Relaxed structures from a DFT study of Y on W's site in free-standing monolayer 2H-WS2

They can include metastable forms and reference structures, such as a clean host or a free molecule. Learned potentials proposed many of the starting structures, and made any amorphous part.

A slab (S72W35Y, net moment 1 μB), relaxed in HSE06:
108
Lattice="18.9535 0 0 -9.4768 16.4142 0 0 0 19" pbc="T T F"
S 6.327 1.827 7.941
S 9.478 1.826 7.941
S 12.628 1.827 7.943
S 0 2.073 7.903
S 4.748 4.563 7.942
S 7.901 4.559 7.941
S 11.054 4.559 7.942
S 14.207 4.562 7.944
S -1.601 4.661 7.929
S 1.601 4.661 7.928
S -3.166 7.321 7.937
S 0 7.336 7.936
S 3.167 7.321 7.936
S 6.323 7.292 7.94
S 9.478 7.289 7.941
S 12.632 7.292 7.941
S -4.72 10.013 7.936
S -1.573 10.035 7.936
S 1.574 10.036 7.936
S 4.721 10.013 7.936
S 7.897 10.018 7.942
S 11.058 10.018 7.942
S -6.25 12.7 7.936
S -3.126 12.747 7.935
S 3.127 12.747 7.936
S 6.251 12.701 7.937
S 0.001 12.759 7.936
S -7.696 15.384 7.908
S 7.697 15.385 7.91
S -4.646 15.471 7.931
S -1.555 15.494 7.937
S 1.557 15.495 7.938
S 4.647 15.472 7.933
S 3.143 1.82 7.97
S 15.811 1.82 7.972
S 9.477 12.768 7.965
Y 0.001 0.017 9.5
W 9.477 -0.001 9.501
W 4.745 2.736 9.499
W 7.902 2.737 9.5
W 11.053 2.737 9.502
W 14.21 2.736 9.502
W -1.596 2.881 9.501
W 1.598 2.882 9.5
W -3.178 5.513 9.501
W 0.001 5.533 9.5
W 3.179 5.513 9.5
W 6.323 5.473 9.5
W 9.477 5.469 9.501
W 12.631 5.473 9.502
W -1.582 8.227 9.501
W 1.583 8.227 9.5
W 4.741 8.206 9.5
W 7.899 8.199 9.5
W 11.056 8.199 9.501
W 14.214 8.206 9.501
W -6.292 10.902 9.501
W -3.144 10.932 9.501
W 0.001 10.943 9.501
W 3.145 10.932 9.501
W 6.293 10.902 9.501
W 9.477 10.933 9.501
W -7.803 13.601 9.5
W -4.686 13.648 9.5
W 4.687 13.648 9.502
W 7.804 13.601 9.501
W -1.562 13.669 9.501
W 1.564 13.669 9.502
W -6.2 16.352 9.499
W -3.115 16.411 9.5
W 3.116 16.411 9.502
W 6.202 16.352 9.502
S 3.144 1.82 11.029
S 15.812 1.821 11.031
S 9.478 12.768 11.036
S 6.326 1.827 11.059
S 9.477 1.826 11.061
S 12.628 1.827 11.061
S 0.001 2.073 11.097
S 4.747 4.562 11.057
S 7.9 4.56 11.059
S 11.054 4.56 11.06
S 14.207 4.563 11.059
S -1.6 4.661 11.073
S 1.602 4.661 11.072
S -3.165 7.321 11.066
S 0.001 7.336 11.065
S 3.167 7.32 11.064
S 6.322 7.292 11.061
S 9.477 7.289 11.06
S 12.632 7.292 11.062
S -4.72 10.013 11.066
S -1.573 10.035 11.066
S 1.574 10.035 11.066
S 4.722 10.013 11.066
S 7.897 10.018 11.059
S 11.058 10.018 11.059
S -6.25 12.701 11.065
S -3.126 12.747 11.066
S 3.127 12.747 11.067
S 6.252 12.7 11.065
S 0 12.759 11.066
S -7.696 15.385 11.091
S 7.698 15.385 11.092
S -4.646 15.472 11.069
S -1.556 15.495 11.065
S 1.557 15.494 11.065
S 4.647 15.471 11.071

A slab (S72W35Y, charge -1), relaxed in r2SCAN+rVV10:
108
Lattice="19.0199 0 0 -9.5099 16.4717 0 0 0 19" pbc="T T F"
S 6.351 1.834 7.936
S 9.513 1.834 7.934
S 12.676 1.834 7.936
S 0.003 2.064 7.913
S 4.765 4.581 7.936
S 7.93 4.577 7.934
S 11.096 4.577 7.934
S 14.261 4.58 7.936
S -1.604 4.668 7.931
S 1.61 4.667 7.932
S -3.172 7.347 7.928
S 3.178 7.346 7.928
S 6.346 7.319 7.934
S 9.513 7.318 7.934
S 12.68 7.319 7.934
S 0.003 7.36 7.927
S -4.732 10.049 7.928
S 4.738 10.049 7.928
S -1.575 10.07 7.928
S 1.581 10.07 7.928
S 7.927 10.058 7.936
S 11.099 10.058 7.936
S -6.269 12.746 7.932
S 6.275 12.746 7.932
S -3.134 12.792 7.927
S 0.003 12.804 7.928
S 3.14 12.792 7.927
S -7.72 15.44 7.912
S 7.725 15.44 7.913
S -4.661 15.53 7.932
S -1.558 15.548 7.928
S 1.563 15.548 7.928
S 4.667 15.53 7.932
S 3.167 1.826 7.959
S 15.861 1.826 7.96
S 9.513 12.819 7.959
Y 0.003 0 9.502
W 9.513 -0.002 9.497
W 4.76 2.747 9.498
W 7.932 2.748 9.497
W 11.095 2.748 9.497
W 14.266 2.747 9.498
W -1.596 2.862 9.499
W 1.603 2.861 9.499
W -3.187 5.536 9.498
W 3.193 5.536 9.498
W 6.347 5.492 9.497
W 9.513 5.491 9.497
W 12.679 5.492 9.497
W 0.003 5.555 9.498
W -4.751 8.237 9.497
W 4.757 8.237 9.497
W 7.929 8.232 9.497
W 11.097 8.231 9.497
W -1.583 8.255 9.497
W 1.589 8.255 9.497
W -6.308 10.942 9.498
W 6.314 10.941 9.498
W -3.151 10.971 9.497
W 0.003 10.981 9.497
W 3.157 10.971 9.497
W 9.513 10.979 9.498
W -7.829 13.656 9.499
W -4.697 13.695 9.498
W -1.565 13.718 9.497
W 1.571 13.718 9.497
W 4.703 13.695 9.498
W 7.835 13.656 9.499
W -6.23 16.427 9.499
W 6.235 16.425 9.499
W -3.118 16.466 9.498
W 3.124 16.467 9.498
S 3.168 1.827 11.039
S 15.86 1.827 11.038
S 9.513 12.818 11.039
S 6.351 1.834 11.059
S 9.513 1.834 11.061
S 12.675 1.834 11.06
S 0.003 2.066 11.087
S 4.765 4.581 11.06
S 7.931 4.577 11.06
S 11.095 4.577 11.06
S 14.261 4.581 11.06
S -1.605 4.67 11.065
S 1.611 4.669 11.065
S -3.172 7.347 11.067
S 3.178 7.347 11.067
S 6.346 7.319 11.06
S 9.513 7.318 11.06
S 12.68 7.319 11.061
S 0.003 7.361 11.068
S -4.732 10.049 11.067
S 4.738 10.049 11.067
S -1.575 10.07 11.066
S 1.581 10.07 11.066
S 7.927 10.057 11.06
S 11.099 10.057 11.06
S -6.267 12.745 11.065
S 6.274 12.745 11.065
S -3.133 12.792 11.068
S 0.003 12.803 11.066
S 3.139 12.792 11.068
S -7.718 15.439 11.088
S 7.724 15.439 11.087
S -4.66 15.53 11.065
S -1.557 15.548 11.067
S 1.563 15.548 11.067
S 4.665 15.53 11.065

A slab (S72W35Y, charge -1, net moment 2 μB), relaxed in r2SCAN+rVV10:
108
Lattice="19.0199 0 0 -9.5099 16.4717 0 0 0 19" pbc="T T F"
S 6.346 1.83 7.937
S 9.511 1.83 7.936
S 12.676 1.83 7.937
S 0.001 2.061 7.887
S 4.761 4.575 7.938
S 7.927 4.573 7.937
S 11.095 4.574 7.937
S 14.261 4.575 7.938
S -1.602 4.666 7.924
S 1.605 4.666 7.923
S -3.175 7.344 7.932
S 3.177 7.344 7.932
S 6.343 7.317 7.936
S 9.511 7.314 7.936
S 12.679 7.317 7.936
S 0.001 7.357 7.931
S -4.739 10.052 7.93
S -1.579 10.07 7.931
S 1.581 10.07 7.931
S 4.741 10.052 7.93
S 7.923 10.053 7.938
S 11.099 10.053 7.938
S -6.291 12.759 7.936
S -3.143 12.792 7.93
S 0.001 12.803 7.931
S 3.145 12.792 7.93
S 6.294 12.758 7.936
S 9.511 12.799 7.949
S -7.736 15.453 7.89
S -4.671 15.526 7.927
S -1.564 15.547 7.933
S 1.566 15.547 7.933
S 4.674 15.526 7.928
S 7.738 15.453 7.89
S 3.153 1.821 7.966
S 15.868 1.822 7.966
Y 0.001 0.006 9.5
W 4.758 2.742 9.5
W 7.929 2.743 9.5
W 11.094 2.744 9.5
W 14.264 2.742 9.5
W -1.597 2.879 9.5
W 1.599 2.879 9.5
W -3.184 5.529 9.5
W 0.001 5.546 9.5
W 3.187 5.528 9.5
W 6.343 5.49 9.499
W 9.511 5.487 9.499
W 12.679 5.49 9.5
W -4.755 8.237 9.5
W 4.757 8.237 9.499
W 7.927 8.227 9.499
W 11.095 8.227 9.5
W -1.586 8.254 9.499
W 1.588 8.254 9.499
W -6.313 10.947 9.5
W 6.316 10.947 9.5
W -3.157 10.971 9.5
W 0.001 10.98 9.499
W 3.159 10.971 9.5
W 9.511 10.97 9.5
W -7.87 13.656 9.5
W -4.709 13.699 9.5
W -1.57 13.715 9.5
W 1.572 13.715 9.5
W 4.711 13.699 9.5
W 7.873 13.656 9.5
W -6.236 16.406 9.5
W 6.239 16.407 9.5
W -3.13 16.465 9.5
W 0.001 16.468 9.5
W 3.132 16.465 9.5
S 3.153 1.821 11.033
S 15.868 1.822 11.034
S 6.346 1.83 11.063
S 9.511 1.83 11.063
S 12.676 1.83 11.063
S 0.001 2.062 11.113
S 4.761 4.575 11.061
S 7.927 4.574 11.062
S 11.095 4.574 11.062
S 14.261 4.575 11.061
S -1.602 4.666 11.076
S 1.605 4.666 11.076
S -3.175 7.344 11.067
S 3.177 7.344 11.067
S 6.343 7.317 11.063
S 9.511 7.314 11.063
S 12.679 7.317 11.063
S 0.001 7.357 11.068
S -4.739 10.052 11.069
S -1.579 10.07 11.068
S 1.581 10.07 11.068
S 4.741 10.052 11.069
S 7.923 10.053 11.061
S 11.099 10.053 11.061
S -6.291 12.758 11.064
S -3.143 12.792 11.069
S 0.001 12.802 11.068
S 3.145 12.792 11.069
S 6.294 12.758 11.064
S 9.511 12.799 11.051
S -7.735 15.453 11.11
S -4.671 15.526 11.072
S -1.563 15.547 11.067
S 1.566 15.546 11.067
S 4.674 15.526 11.072
S 7.738 15.453 11.11

A slab (S72W35Y, charge -1, net moment 2 μB), relaxed in HSE06:
108
Lattice="18.9535 0 0 -9.4768 16.4142 0 0 0 19" pbc="T T F"
S 6.323 1.826 7.941
S 9.477 1.825 7.942
S 12.63 1.825 7.944
S 0 2.06 7.893
S 4.743 4.562 7.943
S 7.899 4.559 7.943
S 11.055 4.559 7.944
S 14.21 4.562 7.945
S -1.598 4.655 7.929
S 1.597 4.656 7.927
S -3.165 7.322 7.938
S 0 7.336 7.937
S 3.165 7.322 7.938
S 6.32 7.293 7.942
S 9.477 7.29 7.942
S 12.634 7.293 7.942
S -4.724 10.02 7.937
S -1.574 10.038 7.937
S 1.575 10.038 7.937
S 4.724 10.021 7.937
S 7.893 10.019 7.944
S 11.06 10.019 7.944
S -6.274 12.718 7.941
S -3.134 12.75 7.937
S 6.274 12.718 7.943
S 0.001 12.761 7.937
S 3.134 12.75 7.938
S -7.705 15.4 7.892
S 7.705 15.401 7.896
S -4.653 15.472 7.93
S -1.558 15.494 7.939
S 1.56 15.494 7.94
S 4.655 15.473 7.935
S 3.139 1.815 7.973
S 15.811 1.816 7.975
S 9.477 12.751 7.953
Y 0.002 0.001 9.5
W 9.477 -0.001 9.501
W 4.741 2.735 9.499
W 7.9 2.736 9.5
W 11.054 2.736 9.502
W 14.211 2.735 9.502
W -1.593 2.875 9.501
W 1.59 2.878 9.5
W -3.174 5.513 9.501
W 0 5.532 9.501
W 3.175 5.512 9.5
W 6.32 5.473 9.5
W 9.477 5.47 9.501
W 12.633 5.473 9.501
W -4.739 8.211 9.501
W -1.582 8.229 9.501
W 1.582 8.229 9.501
W 4.739 8.211 9.501
W 7.898 8.199 9.501
W 11.056 8.199 9.501
W -6.293 10.912 9.501
W -3.147 10.935 9.501
W 0 10.945 9.501
W 3.148 10.935 9.502
W 6.293 10.912 9.502
W 9.477 10.93 9.501
W -7.85 13.607 9.5
W 7.851 13.608 9.502
W -4.695 13.654 9.501
W -1.566 13.669 9.501
W 1.566 13.669 9.502
W 4.695 13.653 9.503
W -6.21 16.347 9.499
W 6.213 16.349 9.503
W -3.12 16.41 9.5
W 3.119 16.41 9.503
S 3.14 1.815 11.025
S 15.812 1.817 11.029
S 9.478 12.751 11.049
S 6.322 1.826 11.058
S 9.476 1.826 11.06
S 12.63 1.826 11.061
S 0.001 2.06 11.107
S 4.743 4.561 11.057
S 7.898 4.559 11.058
S 11.055 4.56 11.059
S 14.21 4.563 11.058
S -1.597 4.654 11.073
S 1.598 4.656 11.073
S -3.165 7.322 11.064
S 0 7.336 11.065
S 3.165 7.321 11.063
S 6.32 7.293 11.059
S 9.477 7.29 11.06
S 12.634 7.293 11.06
S -4.724 10.02 11.066
S -1.575 10.038 11.065
S 1.575 10.038 11.065
S 4.724 10.02 11.066
S 7.894 10.018 11.058
S 11.06 10.018 11.058
S -6.274 12.718 11.06
S -3.134 12.75 11.065
S 3.134 12.75 11.067
S 6.275 12.717 11.061
S 0 12.76 11.066
S -7.704 15.402 11.107
S 7.709 15.401 11.108
S -4.654 15.473 11.069
S -1.559 15.495 11.063
S 1.558 15.494 11.065
S 4.655 15.473 11.071

A slab (S72W35Y, charge -1), relaxed in HSE06:
108
Lattice="18.9535 0 0 -9.4768 16.4142 0 0 0 19" pbc="T T F"
S 6.326 1.827 7.944
S 9.477 1.827 7.944
S 12.628 1.827 7.944
S 0 2.064 7.914
S 4.745 4.565 7.944
S 7.9 4.561 7.944
S 11.054 4.561 7.944
S 14.209 4.565 7.945
S -1.601 4.655 7.937
S 1.602 4.656 7.937
S -3.164 7.322 7.938
S 0 7.336 7.937
S 3.165 7.322 7.938
S 6.321 7.294 7.944
S 9.477 7.292 7.943
S 12.634 7.294 7.944
S -4.719 10.016 7.937
S -1.573 10.036 7.938
S 1.573 10.036 7.938
S 4.72 10.016 7.937
S 7.895 10.021 7.945
S 11.059 10.021 7.945
S -6.255 12.705 7.94
S -3.127 12.748 7.937
S 3.127 12.748 7.937
S 6.256 12.705 7.94
S 0 12.759 7.938
S -7.691 15.387 7.912
S 7.691 15.387 7.912
S -4.646 15.474 7.937
S -1.555 15.494 7.938
S 1.555 15.494 7.938
S 4.647 15.474 7.938
S 3.151 1.818 7.969
S 15.803 1.818 7.968
S 9.477 12.765 7.962
W 9.477 -0.001 9.502
W 4.742 2.737 9.501
W 7.901 2.739 9.502
W 11.053 2.739 9.502
W 14.212 2.737 9.502
W -1.592 2.858 9.501
W 1.592 2.859 9.501
W -3.178 5.517 9.502
W 0 5.536 9.502
W 3.179 5.517 9.502
W 6.322 5.473 9.502
W 9.477 5.471 9.502
W 12.632 5.473 9.502
W -4.737 8.209 9.502
W -1.58 8.227 9.503
W 1.581 8.227 9.502
W 4.738 8.21 9.502
W 7.899 8.201 9.502
W 11.056 8.201 9.502
W -6.289 10.906 9.502
W -3.144 10.933 9.503
W 0 10.944 9.503
W 3.144 10.933 9.502
W 6.29 10.905 9.502
W 9.477 10.936 9.501
W -7.818 13.607 9.5
W -4.686 13.648 9.502
W 4.686 13.648 9.502
W 7.819 13.607 9.5
W -1.563 13.67 9.503
W 1.564 13.67 9.503
W -6.208 16.362 9.5
W -3.111 16.41 9.502
W 3.111 16.41 9.502
W 6.209 16.363 9.501
Y 9.477 16.41 9.499
S 3.15 1.818 11.033
S 15.804 1.818 11.033
S 9.477 12.766 11.04
S 6.325 1.827 11.059
S 9.477 1.827 11.061
S 12.629 1.827 11.06
S 0.001 2.062 11.086
S 4.745 4.564 11.059
S 7.9 4.561 11.061
S 11.054 4.561 11.061
S 14.209 4.564 11.059
S -1.601 4.654 11.066
S 1.601 4.655 11.066
S -3.164 7.322 11.067
S 0 7.335 11.068
S 3.165 7.322 11.067
S 6.321 7.294 11.061
S 9.477 7.292 11.061
S 12.633 7.294 11.061
S -4.72 10.016 11.067
S -1.573 10.036 11.067
S 1.573 10.036 11.067
S 4.721 10.016 11.067
S 7.895 10.021 11.059
S 11.059 10.021 11.059
S -6.256 12.706 11.063
S -3.128 12.748 11.068
S 3.128 12.748 11.068
S 6.257 12.706 11.063
S 0 12.76 11.067
S -7.692 15.387 11.088
S 7.693 15.387 11.088
S -4.647 15.474 11.065
S -1.555 15.494 11.067
S 1.556 15.494 11.067
S 4.648 15.475 11.065

A slab (S72W35Y, charge -2, net moment 1 μB), relaxed in r2SCAN+rVV10:
108
Lattice="19.0199 0 0 -9.5099 16.4717 0 0 0 19" pbc="T T F"
S 6.349 1.831 7.942
S 9.512 1.831 7.941
S 12.677 1.831 7.942
S 0.003 2.049 7.89
S 4.761 4.58 7.942
S 7.929 4.576 7.942
S 11.096 4.576 7.942
S 14.263 4.58 7.942
S -1.6 4.654 7.934
S 1.605 4.652 7.935
S -3.17 7.344 7.935
S 3.174 7.343 7.935
S 6.343 7.32 7.942
S 9.512 7.319 7.942
S 12.681 7.32 7.941
S 0.003 7.354 7.934
S -4.734 10.053 7.935
S -1.576 10.07 7.935
S 1.581 10.07 7.935
S 4.739 10.053 7.935
S 7.925 10.06 7.942
S 11.1 10.06 7.942
S -6.28 12.758 7.934
S -3.139 12.795 7.934
S 0.002 12.804 7.935
S 3.144 12.795 7.934
S 6.284 12.758 7.934
S -7.733 15.448 7.89
S 7.738 15.447 7.89
S -4.677 15.533 7.934
S -1.562 15.548 7.935
S 1.566 15.547 7.935
S 4.681 15.533 7.934
S 3.168 1.827 7.96
S 15.859 1.826 7.961
S 9.513 12.817 7.96
Y 0.003 0 9.497
W 4.759 2.746 9.503
W 7.93 2.746 9.504
W 11.095 2.746 9.503
W 14.267 2.746 9.502
W -1.597 2.847 9.501
W 1.604 2.845 9.501
W -3.18 5.53 9.502
W 0.002 5.544 9.502
W 3.184 5.53 9.503
W 6.344 5.492 9.504
W 9.512 5.491 9.504
W 12.68 5.492 9.503
W -4.749 8.238 9.503
W 4.754 8.238 9.504
W 7.927 8.233 9.504
W 11.098 8.233 9.503
W -1.582 8.253 9.503
W 1.587 8.253 9.503
W -6.309 10.951 9.503
W -3.152 10.973 9.503
W 0.002 10.981 9.504
W 3.157 10.973 9.503
W 6.314 10.951 9.503
W 9.512 10.98 9.502
W -7.844 13.663 9.501
W -4.707 13.7 9.503
W -1.568 13.718 9.503
W 1.572 13.717 9.503
W 4.711 13.7 9.502
W 7.849 13.662 9.501
W -6.243 16.436 9.501
W 6.247 16.434 9.501
W -3.128 16.463 9.503
W 0.002 16.468 9.503
W 3.132 16.463 9.503
S 3.167 1.826 11.043
S 15.86 1.826 11.041
S 9.513 12.819 11.043
S 6.348 1.831 11.064
S 9.513 1.831 11.066
S 12.678 1.831 11.064
S 0.002 2.046 11.11
S 4.76 4.58 11.064
S 7.928 4.576 11.066
S 11.096 4.576 11.065
S 14.264 4.579 11.064
S -1.6 4.652 11.07
S 1.604 4.651 11.07
S -3.17 7.343 11.071
S 3.174 7.343 11.072
S 6.343 7.32 11.066
S 9.512 7.32 11.065
S 12.682 7.32 11.066
S 0.002 7.353 11.072
S -4.735 10.053 11.071
S -1.576 10.07 11.072
S 1.581 10.07 11.072
S 4.739 10.053 11.071
S 7.925 10.061 11.064
S 11.099 10.061 11.064
S -6.281 12.759 11.07
S -3.14 12.795 11.072
S 0.002 12.804 11.072
S 3.145 12.795 11.072
S 6.286 12.759 11.07
S -7.736 15.449 11.11
S 7.741 15.449 11.109
S -4.679 15.534 11.07
S -1.563 15.548 11.071
S 1.567 15.548 11.071
S 4.682 15.534 11.07

A slab (S72W35Y, charge -2, net moment 1 μB), relaxed in HSE06:
108
Lattice="18.9535 0 0 -9.4768 16.4142 0 0 0 19" pbc="T T F"
S 6.325 1.825 7.945
S 9.477 1.825 7.943
S 12.63 1.825 7.944
S -0.001 2.044 7.896
S -1.597 4.637 7.937
S 1.597 4.635 7.938
S 4.743 4.565 7.945
S 7.899 4.56 7.944
S 11.055 4.56 7.944
S 14.211 4.564 7.944
S -3.161 7.317 7.938
S 0 7.327 7.937
S 3.161 7.317 7.938
S 6.319 7.294 7.944
S 9.477 7.293 7.944
S 12.635 7.294 7.943
S -4.72 10.018 7.938
S -1.573 10.035 7.937
S 1.573 10.034 7.937
S 4.72 10.018 7.937
S 7.895 10.024 7.945
S 11.059 10.024 7.945
S -6.261 12.713 7.938
S 6.261 12.713 7.937
S -3.131 12.75 7.937
S 0 12.759 7.937
S 3.131 12.75 7.936
S -7.706 15.392 7.895
S 7.707 15.393 7.896
S -4.663 15.479 7.938
S -1.559 15.493 7.937
S 1.559 15.493 7.937
S 4.663 15.479 7.937
S 3.155 1.821 7.965
S 15.801 1.82 7.965
S 9.477 12.771 7.964
Y 0.003 -0.001 9.499
W 4.742 2.737 9.501
W 7.901 2.737 9.501
W 11.054 2.737 9.501
W 14.213 2.737 9.5
W -1.595 2.837 9.5
W 1.597 2.835 9.5
W -3.172 5.511 9.501
W 0 5.525 9.501
W 3.171 5.511 9.501
W 6.321 5.473 9.501
W 9.477 5.471 9.501
W 12.633 5.473 9.501
W -4.735 8.209 9.501
W -1.579 8.224 9.501
W 1.579 8.224 9.501
W 4.735 8.209 9.501
W 7.897 8.203 9.501
W 11.056 8.203 9.501
W -6.29 10.912 9.501
W -3.144 10.934 9.501
W 0 10.943 9.501
W 3.144 10.934 9.501
W 6.29 10.912 9.501
W 9.477 10.939 9.501
W -7.82 13.613 9.5
W 7.82 13.614 9.5
W -4.692 13.652 9.501
W -1.564 13.67 9.501
W 1.565 13.669 9.501
W 4.692 13.652 9.5
W -6.222 16.38 9.5
W -3.118 16.405 9.501
W 0 16.41 9.501
W 3.118 16.406 9.5
W 6.223 16.377 9.5
S 3.155 1.821 11.037
S 15.801 1.82 11.035
S 9.477 12.772 11.037
S 6.325 1.825 11.057
S 9.477 1.825 11.058
S 12.63 1.825 11.057
S -0.001 2.043 11.104
S -1.597 4.636 11.064
S 1.597 4.635 11.063
S 4.742 4.565 11.057
S 7.899 4.56 11.058
S 11.055 4.56 11.058
S 14.211 4.564 11.057
S -3.161 7.317 11.064
S 0 7.327 11.065
S 3.161 7.317 11.064
S 6.319 7.295 11.058
S 9.477 7.293 11.058
S 12.635 7.294 11.058
S -4.721 10.018 11.064
S -1.573 10.035 11.065
S 1.573 10.035 11.064
S 4.721 10.018 11.064
S 7.894 10.025 11.057
S 11.059 10.025 11.057
S -6.261 12.714 11.063
S 6.261 12.714 11.063
S -3.131 12.751 11.065
S 0 12.759 11.064
S 3.131 12.751 11.065
S -7.707 15.392 11.105
S 7.707 15.393 11.103
S -4.664 15.479 11.064
S -1.559 15.493 11.064
S 1.559 15.493 11.064
S 4.663 15.479 11.063

A slab (S72W35Y, charge +1, net moment 2 μB), relaxed in rev-vdW-DF2:
108
Lattice="19.0394 0 0 -9.5197 16.4886 0 0 0 19" pbc="T T F"
S 3.163 1.825 7.948
S 6.356 1.838 7.923
S 9.52 1.836 7.919
S 12.685 1.838 7.923
S 15.879 1.825 7.949
S 0 2.069 7.902
S 4.771 4.585 7.923
S 7.937 4.582 7.923
S 11.104 4.582 7.923
S 14.27 4.585 7.923
S -1.61 4.681 7.914
S 1.611 4.68 7.914
S 6.351 7.325 7.919
S 9.52 7.324 7.923
S 12.69 7.325 7.919
S -3.18 7.354 7.917
S 0.001 7.368 7.916
S 3.181 7.353 7.917
S -4.741 10.057 7.917
S -1.579 10.08 7.915
S 1.58 10.08 7.915
S 4.742 10.057 7.917
S 7.935 10.065 7.923
S 11.106 10.065 7.923
S -6.271 12.754 7.914
S -3.138 12.804 7.916
S 0.001 12.816 7.915
S 3.139 12.804 7.916
S 6.272 12.754 7.914
S 9.521 12.837 7.948
S -7.727 15.454 7.901
S -4.661 15.543 7.914
S 4.661 15.542 7.914
S 7.728 15.454 7.902
S -1.56 15.566 7.917
S 1.561 15.566 7.917
Y 0.002 -0.001 9.5
W 6.395 -0.001 9.5
W 9.52 0.003 9.5
W 12.646 0 9.5
W 4.762 2.749 9.5
W 14.279 2.749 9.5
W 7.94 2.75 9.5
W 11.101 2.75 9.5
W -1.6 2.882 9.5
W 1.602 2.881 9.5
W -3.197 5.537 9.5
W 3.198 5.537 9.5
W 6.352 5.5 9.5
W 9.52 5.496 9.5
W 12.688 5.5 9.5
W 0.001 5.557 9.5
W 4.764 8.242 9.5
W 7.933 8.237 9.5
W 11.108 8.237 9.5
W 14.277 8.242 9.5
W -1.588 8.264 9.5
W 1.59 8.264 9.5
W -6.322 10.951 9.5
W -3.156 10.98 9.5
W 0.001 10.992 9.5
W 3.158 10.98 9.5
W 6.323 10.951 9.5
W 9.52 10.99 9.5
W -7.824 13.66 9.5
W -4.706 13.71 9.5
W -1.567 13.732 9.5
W 1.569 13.732 9.5
W 4.708 13.709 9.5
W 7.826 13.661 9.5
W -6.223 16.434 9.5
W 6.224 16.433 9.5
S 3.163 1.825 11.052
S 6.357 1.838 11.076
S 9.521 1.836 11.08
S 12.685 1.838 11.076
S 15.879 1.825 11.051
S 0 2.069 11.098
S 4.771 4.585 11.076
S 7.937 4.582 11.077
S 11.104 4.582 11.076
S 14.27 4.585 11.076
S -1.61 4.681 11.086
S 1.611 4.68 11.086
S 6.351 7.326 11.08
S 9.52 7.324 11.077
S 12.69 7.325 11.08
S -3.18 7.354 11.082
S 0.001 7.369 11.083
S 3.181 7.354 11.082
S -4.741 10.057 11.082
S -1.579 10.08 11.084
S 1.58 10.08 11.084
S 4.742 10.057 11.082
S 7.935 10.065 11.076
S 11.106 10.065 11.076
S -6.271 12.754 11.085
S -3.137 12.804 11.083
S 0.001 12.816 11.084
S 3.139 12.804 11.083
S 6.272 12.753 11.085
S 9.521 12.837 11.051
S -7.726 15.453 11.099
S -4.66 15.542 11.086
S 4.661 15.542 11.086
S 7.728 15.454 11.098
S -1.56 15.565 11.082
S 1.561 15.565 11.082

A slab (S72W35Y, net moment 1 μB), relaxed in rev-vdW-DF2:
108
Lattice="19.0394 0 0 -9.5197 16.4886 0 0 0 19" pbc="T T F"
S 6.352 1.838 7.921
S 9.521 1.837 7.916
S 12.682 1.836 7.92
S 15.863 1.834 7.94
S 0.002 2.058 7.903
S 4.767 4.585 7.919
S 7.935 4.582 7.918
S 11.102 4.583 7.917
S 14.271 4.587 7.92
S -1.61 4.664 7.921
S 1.607 4.675 7.913
S 6.349 7.327 7.917
S 9.52 7.326 7.919
S 12.689 7.325 7.917
S -3.178 7.352 7.912
S 0 7.365 7.912
S 3.178 7.352 7.914
S -4.74 10.056 7.912
S -1.579 10.078 7.912
S 1.58 10.08 7.912
S 4.742 10.06 7.914
S 7.932 10.068 7.919
S 11.104 10.068 7.921
S -6.269 12.753 7.909
S -3.138 12.804 7.912
S 0.003 12.817 7.911
S 3.142 12.806 7.911
S 6.275 12.759 7.914
S 9.525 12.841 7.95
S -7.721 15.45 7.899
S -4.659 15.541 7.909
S 7.74 15.458 7.903
S -1.559 15.565 7.912
S 1.564 15.565 7.911
S 4.675 15.551 7.921
S 3.161 1.819 7.95
W 9.521 0.001 9.494
W -1.611 2.849 9.499
W 4.759 2.752 9.496
W 7.938 2.75 9.494
W 11.101 2.753 9.495
W 14.272 2.753 9.497
W 1.59 2.875 9.499
W -3.196 5.541 9.496
W 3.195 5.536 9.496
W 6.35 5.499 9.495
W 9.519 5.497 9.494
W 12.686 5.498 9.495
W 0.001 5.557 9.497
W -4.76 8.242 9.494
W 4.76 8.244 9.495
W 7.933 8.24 9.495
W 11.107 8.239 9.495
W -1.588 8.261 9.495
W 1.587 8.263 9.495
W -6.319 10.951 9.495
W -3.156 10.979 9.494
W 0 10.992 9.494
W 3.157 10.983 9.495
W 6.323 10.954 9.496
W 9.516 10.991 9.497
W -7.819 13.655 9.498
W -4.706 13.71 9.496
W -1.567 13.732 9.494
W 1.572 13.733 9.494
W 4.708 13.709 9.497
W 7.826 13.674 9.499
W -6.215 16.431 9.498
Y -9.507 16.482 9.504
W -3.124 16.485 9.495
W 3.124 16.486 9.496
W 6.247 16.459 9.5
S 3.163 1.819 11.046
S 9.526 12.839 11.046
S 6.354 1.838 11.069
S 9.52 1.836 11.072
S 12.68 1.836 11.072
S 15.86 1.836 11.058
S 0.003 2.062 11.099
S 4.768 4.586 11.072
S 7.936 4.581 11.07
S 11.101 4.583 11.072
S 14.27 4.589 11.072
S -1.611 4.667 11.074
S 1.608 4.678 11.082
S 6.349 7.327 11.072
S 9.52 7.325 11.071
S 12.689 7.325 11.072
S -3.179 7.354 11.078
S 0 7.367 11.079
S 3.178 7.353 11.077
S -4.739 10.056 11.077
S -1.579 10.079 11.077
S 1.579 10.081 11.077
S 4.741 10.06 11.077
S 7.932 10.066 11.073
S 11.105 10.067 11.07
S -6.267 12.751 11.083
S -3.137 12.803 11.077
S 0.002 12.817 11.076
S 3.139 12.805 11.079
S 6.273 12.757 11.081
S -7.717 15.448 11.101
S -4.656 15.54 11.084
S 7.737 15.456 11.099
S -1.558 15.564 11.076
S 1.562 15.565 11.078
S 4.672 15.551 11.074
